Relaxed structures from a DFT study of an O vacancy near the interface of amorphous Al2O3 on amorphous InGaZnO4

They can include metastable forms and reference structures, such as a clean host or a free molecule. Learned potentials proposed many of the starting structures, and made any amorphous part.

A periodic cell (Al104Ga40In40O315Zn40, charge +1, net moment 1 μB), relaxed in HSE06:
539
Lattice="11 11 0 -11 11 0 0 0 25.6374" pbc="T T T"
O -3.428 9.471 0.23
O 7.566 9.46 0.224
O 0.254 9.907 0.228
O 0.267 20.908 0.237
Ga -2.698 3.759 0.304
Ga -2.696 14.748 0.292
In 2.579 3.945 0.497
In 2.585 14.962 0.478
Zn 6.9 11.228 0.643
O -5.297 7.203 0.655
O 5.719 7.18 0.677
Zn -4.079 11.24 0.67
Zn -7.462 11.559 0.679
Zn 3.528 11.562 0.654
In 3.571 7.513 1.049
In -1.597 9.07 1.047
In -1.598 20.081 1.038
Ga -5.314 5.313 1.068
O -2.024 5.328 1.097
In -0.052 6.131 1.145
In -7.419 7.522 1.063
O 1.383 7.708 1.113
Ga -5.324 16.29 1.076
O -2.024 16.328 1.06
In -0.047 17.135 1.136
O 1.393 18.71 1.117
O -5.155 14.228 1.188
O 5.831 14.227 1.165
O 3.827 5.396 1.287
O 3.834 16.404 1.28
O -1.917 2.681 1.606
Zn -0.01 2.883 1.625
O -7.665 9.835 1.615
O 3.333 9.822 1.563
O 3.045 13.224 1.628
O -1.93 13.679 1.613
Zn -0.015 13.891 1.602
O 0.398 0.953 1.736
O 0.384 11.96 1.716
O -7.911 13.219 1.673
Zn -9.545 9.63 1.835
Zn 1.459 9.642 1.812
O 0.918 4.472 2.196
O 0.91 15.479 2.181
O 5.807 11.298 2.319
O -5.136 11.327 2.374
O -1.335 7.536 2.524
O -2.198 10.571 2.485
O 8.809 10.565 2.481
O -1.347 18.541 2.51
Ga -5.159 13.148 2.608
Ga 5.805 13.119 2.564
O -4.635 5.56 2.865
Zn -2.562 5.803 2.949
O -4.638 16.525 2.897
Zn -2.543 16.809 2.905
O 4.276 7.717 3.049
O -6.726 7.701 3.077
Ga -0.626 11.289 3.075
Ga 10.371 11.286 3.091
In 4.261 9.903 3.439
Ga 2.833 13.04 3.426
Zn -2.152 2.858 3.509
O 0.412 9.725 3.486
In -6.737 9.872 3.493
Ga -8.122 13.037 3.468
Zn -2.123 13.851 3.517
O 0.406 20.714 3.517
O 1.084 6.716 3.726
O 1.045 17.716 3.727
O 7.157 13.063 3.814
Ga -0.238 7.976 3.948
O -3.839 13.129 3.906
O -6.36 13.718 3.942
O 4.591 13.672 3.877
Ga 1.353 4.875 3.975
Zn -5.997 15.695 4.045
Zn 4.972 15.678 3.988
Ga 1.311 15.872 3.974
Ga -0.277 18.967 3.962
In -3.625 10.906 4.12
In 7.373 10.927 4.117
O 2.895 11.365 4.11
In 6.029 7.362 4.187
O -8.057 11.374 4.189
O -1.642 15.563 4.204
O -1.697 4.537 4.272
Zn 2.901 7.123 4.279
In -4.999 7.316 4.278
Zn 2.866 18.11 4.266
O 1.663 3.014 4.388
O -4.972 9.372 4.404
O 6.02 9.403 4.385
O 1.628 14.012 4.373
O -0.884 1.453 4.49
O -0.88 12.441 4.49
O 3.222 5.185 4.609
O 3.181 16.177 4.578
O -3.117 17.893 4.945
O -3.114 6.882 4.989
Zn -9.385 10.196 5.041
Zn 1.608 10.204 5.023
O -8.048 8.823 5.135
O 2.967 8.857 5.106
O -2.27 10.059 5.501
O 8.735 10.075 5.484
Ga 5.674 13.406 5.511
O 6.148 15.206 5.539
Ga -5.256 13.393 5.556
Zn 0.108 2.947 5.665
O -0.375 8.118 5.744
Zn 0.12 13.937 5.678
O -4.74 15.213 5.809
O -0.465 19.033 5.764
O 0.836 4.902 5.892
O -4.447 11.826 5.942
O 6.55 11.879 5.935
O 0.81 15.905 5.912
In -2.703 15.997 5.898
In -2.77 4.991 5.954
O 5.025 6.892 6.018
O -5.956 6.838 6.12
In 2.746 4.025 6.393
In 2.761 15.04 6.384
In -2.359 8.205 6.542
In -1.225 11.511 6.481
In 9.756 11.529 6.496
In -2.431 19.227 6.518
O 4.106 13.324 6.589
O -6.846 13.355 6.609
Zn 0.269 6.543 6.712
O -10.21 10.714 6.724
O 0.831 10.735 6.738
Zn 0.229 17.521 6.756
In -7.152 8.283 6.937
In 3.884 8.35 6.897
O -1.268 2.588 7.05
O -1.337 13.605 7.018
Zn -8.239 11.934 7.104
Zn 2.718 11.949 7.139
O 1.49 2.507 7.188
O 1.447 13.547 7.207
Zn 5.487 5.487 7.258
O -6.859 10.387 7.284
O 4.151 10.405 7.32
Zn -5.378 5.393 7.383
O -1.614 6.305 7.36
O -1.813 17.22 7.402
O 1.756 7.691 7.601
O 1.689 18.687 7.628
In -4.617 10.758 7.654
In 6.359 10.842 7.678
O -3.569 4.431 7.789
O -3.934 8.771 7.808
O 7.025 8.816 7.779
Ga 0.846 9.3 7.929
Ga 0.801 20.316 7.945
O 3.958 4.54 8.023
O 3.972 15.5 8.004
O -2.545 11.355 8.159
O 8.428 11.417 8.16
In -2.87 13.454 8.533
In 8.085 13.561 8.523
O -4.875 12.98 8.621
Ga -6.59 13.733 8.551
Ga 4.4 13.726 8.565
O -0.819 9.059 8.7
O 6.072 12.902 8.661
O -0.88 20.062 8.678
In 0.236 3.003 8.815
In 0.194 14.085 8.82
Zn -2.436 5.51 9.012
O -6.793 8.334 9.024
O 4.293 8.275 8.987
O -7.641 12.173 9.108
O 3.334 12.173 9.112
Zn -2.663 16.563 9.084
O -4.812 16.896 9.102
Ga -7.109 10.224 9.179
Ga 3.903 10.193 9.214
O -5.084 6.103 9.278
O -9.017 9.774 9.353
O 2.015 9.763 9.351
Zn 2.28 7.517 9.537
O -1.714 14.883 9.537
O -0.02 1.08 9.554
O -1.556 3.79 9.645
In 6.352 8.136 9.639
O -0.062 12.149 9.557
Zn 2.243 18.596 9.587
In -4.695 8.121 9.653
O -5.284 10.415 9.738
O 5.708 10.381 9.791
O 1.657 3.898 10.012
In -1.593 10.883 10.001
In 9.368 10.935 10.004
O 1.619 14.935 10.022
Zn 1.663 11.543 10.093
O -2.646 7.047 10.237
Ga -0.982 7.889 10.184
Zn -9.312 11.519 10.154
Ga -1.015 18.939 10.189
Ga 4.813 5.268 10.28
O -2.713 18.148 10.274
O 0.526 6.904 10.408
O -6.464 14.424 10.357
O 4.481 14.448 10.377
Ga 4.692 16.302 10.374
O 0.463 17.928 10.408
Zn -4.859 12.243 10.535
Zn 6.13 12.244 10.56
O -2.887 12.476 10.582
O 8.084 12.506 10.592
O 3.354 6.415 10.663
O 3.217 17.443 10.767
Ga 2.875 3.05 11.183
Ga 2.83 14.046 11.19
O -1.225 9.354 11.345
O -1.24 20.401 11.346
In 1.142 5.288 11.623
In 1.156 16.339 11.627
O -8.808 12.443 11.72
O 2.151 12.432 11.692
In -1.819 2.832 11.764
O 3.403 9.344 11.829
In -1.85 13.782 11.826
O 5.526 5.927 11.926
Ga 4.263 7.511 11.934
O -5.097 8.494 11.936
O 5.92 8.487 11.95
O -7.61 9.371 11.862
O -5.559 5.939 12.031
Zn -3.447 6.271 11.984
Ga -6.771 7.528 11.984
Zn -3.411 17.295 12.039
O -5.729 12.218 12.225
O 5.245 12.212 12.239
O -0.058 3.661 12.29
O -0.094 14.68 12.255
O -2.879 4.52 12.41
Zn -6.012 10.338 12.437
Zn 4.999 10.325 12.419
O -2.867 15.523 12.409
O 2.847 4.306 12.494
O 2.813 15.282 12.52
O -0.869 1.075 12.802
O -0.871 12.05 12.819
Ga 0.954 1.276 13.065
Ga 0.956 12.252 13.065
Ga -1.191 19.966 13.146
O -2.699 7.758 13.225
Ga -1.195 8.937 13.152
O -2.684 18.773 13.247
Ga -8.708 9.11 13.349
Ga 2.306 9.088 13.319
Zn 4.373 4.94 13.402
O 0.561 8.268 13.44
Zn 4.344 15.904 13.439
O 0.549 19.279 13.445
O 3.326 7.323 13.48
O 3.276 18.359 13.52
O 0.55 5.613 13.651
Ga -5.064 13.048 13.685
Ga 5.932 13.035 13.693
O 0.544 16.617 13.65
Ga -4.311 8.434 13.768
Ga 6.696 8.448 13.779
O -3.204 13.181 13.753
O 7.785 13.179 13.769
O 1.573 10.739 13.902
O -9.451 10.755 13.92
O 5.869 14.838 14.019
O -5.12 14.853 13.998
Al 0.059 3.99 14.088
Al -3.25 4.053 14.069
O -4.76 10.182 14.075
O 6.247 10.191 14.079
Al 0.05 14.988 14.054
Al -3.243 15.065 14.069
O 1.012 13.53 14.332
O 1.023 2.531 14.351
O -1.5 9.923 14.648
O 9.498 9.945 14.642
Al 0.643 6.974 14.669
Al 0.639 17.978 14.671
In -1.69 12.051 14.817
In 9.307 12.073 14.803
O -1.565 3.79 14.859
O -1.562 14.793 14.851
O -3.522 5.575 15.046
O -3.517 16.584 15.042
O -7.881 9.231 15.12
O 3.132 9.21 15.086
O -5.25 7.604 15.223
O 5.754 7.604 15.223
O 4.15 5.688 15.344
Al -7.349 7.505 15.335
Al 3.672 7.493 15.312
O 5.317 12.45 15.375
O -5.677 12.457 15.365
O 4.136 16.698 15.354
O -0.787 7.232 15.644
Al 1.978 10.428 15.646
O -0.791 18.241 15.645
O 2.001 6.764 15.721
Al -9.043 10.442 15.663
Al -4.822 10.931 15.674
Al 6.187 10.934 15.68
O 1.982 17.766 15.742
Al -5.162 5.684 15.828
O 3.082 14.405 15.842
Al -5.155 16.682 15.831
O 3.085 3.404 15.852
Al 1.418 2.526 16.099
O 0.675 4.27 16.094
Al 2.467 5.048 16.092
Al -2.36 6.49 16.07
Al -1.15 8.965 16.124
Al 1.418 13.524 16.083
O 0.673 15.264 16.098
Al 2.46 16.048 16.097
Al -2.359 17.498 16.078
Al -1.157 19.977 16.106
O -3.188 11.327 16.221
O 7.821 11.329 16.226
O -8.745 12.001 16.325
O 2.254 11.995 16.305
O -2.808 8.241 16.379
O 8.192 8.251 16.381
O 0.505 9.651 16.365
Al -6.395 13.758 16.422
Al 4.605 13.761 16.416
O 0.488 20.664 16.385
O -0.461 1.874 16.473
O -0.46 12.87 16.464
Al -1.177 3.569 16.679
Al -1.164 14.573 16.669
O -5.464 9.749 16.799
O 5.54 9.747 16.798
O -5.233 15.092 16.771
O 5.758 15.096 16.776
Al -4.486 8.213 16.934
Al 6.515 8.214 16.937
O -2.067 5.14 17.206
O -2.064 16.136 17.202
O -7.037 7.664 17.298
O 3.97 7.66 17.293
O -2.911 13.803 17.253
O 8.083 13.809 17.26
O -4.342 6.384 17.366
O -4.333 17.385 17.362
Al -3.713 4.323 17.629
Al -3.705 15.314 17.629
O -8.26 10.167 17.711
O 2.749 10.163 17.686
Al -3.101 12.151 17.782
Al 7.901 12.153 17.785
O 2.522 5.218 17.86
Al -6.802 9.309 17.853
Al 4.204 9.304 17.851
O -6.694 12.931 17.934
O 4.306 12.934 17.93
O 2.523 16.215 17.865
O 1.545 2.582 18.071
Al 1.01 9.583 18.072
Al 2.646 12.055 18.139
O 1.546 13.576 18.059
Al 1.001 20.585 18.093
Al -8.357 12.055 18.155
Al 2.742 6.878 18.337
Al 2.737 17.878 18.341
O -0.672 3.515 18.505
O -0.816 9.09 18.508
O -0.67 14.511 18.5
O -0.811 20.094 18.546
Al -0.107 1.79 18.645
Al 1.153 4.309 18.638
O 1.382 7.95 18.568
Al -0.105 12.785 18.633
Al 1.154 15.304 18.635
O 1.378 18.949 18.574
O -4.273 8.489 18.717
O 6.725 8.485 18.72
O -4.511 11.534 18.655
O 6.489 11.532 18.654
O -1.667 11.803 18.742
O -10.127 11.206 18.84
O 0.878 11.198 18.824
O 9.33 11.811 18.756
O 0.119 5.75 18.892
O 0.121 16.747 18.898
Al -3.796 6.78 19.15
Al -3.795 17.777 19.15
Al -1.541 5.052 19.211
Al -1.538 16.049 19.21
O -3.536 4.748 19.337
O -2.056 6.838 19.324
Al -0.302 7.438 19.266
O -3.537 15.743 19.335
O -2.056 17.833 19.321
Al -0.303 18.438 19.274
Al -5.879 12.509 19.478
Al 5.123 12.511 19.473
O 4.551 9.348 19.635
O -6.448 9.351 19.638
Al -1.515 10.29 19.635
Al 9.486 10.3 19.652
Al -4.619 9.965 19.794
Al 6.381 9.965 19.794
O 3.469 6.737 19.946
O -7.653 11.89 19.893
O 3.345 11.887 19.88
O 3.468 17.741 19.948
O 1.878 4.249 20.346
O 1.88 15.244 20.341
O -5.044 6.391 20.361
O 5.954 6.388 20.359
O 0.454 12.91 20.438
O 0.453 1.918 20.452
O -2.999 10.163 20.496
O 7.997 10.162 20.502
O -5.021 13.808 20.461
O 5.988 13.805 20.458
Al -6.151 7.768 20.741
Al 4.849 7.767 20.737
Al -10.029 11.203 20.725
Al 0.974 11.195 20.708
Al -4.848 15.626 20.795
Al 6.155 15.627 20.794
O -1.232 4.713 20.941
O -8.935 9.764 20.857
O 2.072 9.759 20.851
Al -7.244 10.472 20.95
Al 3.758 10.476 20.939
O -5.425 11.356 20.886
O 5.571 11.356 20.882
O -1.236 15.711 20.941
O 0.106 7.482 20.993
O 0.101 18.481 21.003
Al 2.95 5.479 21.06
O -0.55 10.354 21.063
Al 2.95 16.476 21.055
O -0.558 21.372 21.085
Al 1.299 3.007 21.476
O -4.8 8.791 21.456
O 6.198 8.787 21.459
Al 1.299 13.999 21.466
O 4.375 15.576 21.642
O 4.373 4.579 21.655
Al 0.052 5.787 21.8
Al 1.661 8.172 21.766
Al -4.407 12.668 21.817
Al 6.599 12.665 21.818
Al 0.055 16.783 21.801
Al 1.66 19.174 21.769
O -7.385 8.249 22.005
O 3.615 8.231 22.004
O 1.818 6.285 22.148
Al -3.408 9.625 22.128
Al 7.592 9.619 22.131
O 1.823 17.285 22.145
O -2.745 13.348 22.243
O -3.813 4.857 22.31
O 8.262 13.348 22.255
O -3.817 15.855 22.309
Al -2.125 4.204 22.392
Al -2.131 15.199 22.387
O -10.007 11.469 22.539
O 0.988 11.466 22.521
O -8.316 13.459 22.509
O 2.687 13.451 22.495
O 0.432 3.978 22.635
O 0.437 14.976 22.625
O -7.134 10.941 22.76
O 3.86 10.929 22.751
Al -0.397 10.236 22.855
Al -6.86 14.364 22.923
Al 4.14 14.361 22.908
Al -0.396 21.24 22.871
O -1.943 9.078 22.979
O 9.056 9.076 22.989
O -4.002 11.113 23.007
O 6.988 11.104 23.003
O -1.216 5.943 23.08
O -5.399 13.385 23.134
O 5.606 13.394 23.124
O -1.209 16.938 23.085
O 0.759 8.854 23.267
Al 2.457 11.847 23.292
Al -8.537 11.853 23.307
O 0.763 19.857 23.274
O -5.962 6.466 23.616
O 5.038 6.457 23.641
Al -6.849 7.93 23.631
Al 4.146 7.918 23.63
Al -4.419 5.766 23.713
Al 5.346 10.833 23.722
Al -5.646 10.851 23.732
Al -4.419 16.755 23.718
Al -1.72 7.466 23.751
Al -1.716 18.461 23.756
Al -2.312 12.715 23.855
Al 8.7 12.729 23.871
O -1.685 3.545 24.207
O -3.415 7.17 24.19
O -5.632 9.143 24.243
O -1.016 11.526 24.165
O 9.99 11.532 24.185
O -1.694 14.542 24.191
O -3.412 18.157 24.194
Al 0.102 3.921 24.327
O 5.36 9.129 24.25
Al 0.094 14.925 24.314
O -6.941 14.467 24.692
O 4.059 14.478 24.673
O 2.825 8.052 24.758
O 2.837 19.069 24.767
O 2.126 11.531 24.949
Al 1.034 8.394 25.002
O -8.858 11.536 24.968
Al -5.284 13.646 25.028
Al 5.71 13.645 25.014
Al 1.045 19.4 25.007
O -4.303 4.623 25.108
O -4.315 15.6 25.104
O 0.998 5.12 25.226
O -0.736 7.659 25.22
Al -4.445 8.223 25.187
Al 6.551 8.204 25.191
O -5.802 11.811 25.236
O 5.186 11.812 25.21
O -3.498 12.959 25.176
O 7.497 12.96 25.175
O 0.997 16.122 25.212
O -0.729 18.664 25.221
O 0.579 2.565 25.342
O 0.555 13.563 25.323
Al 0.433 0.738 25.498
Al 0.419 11.738 25.479
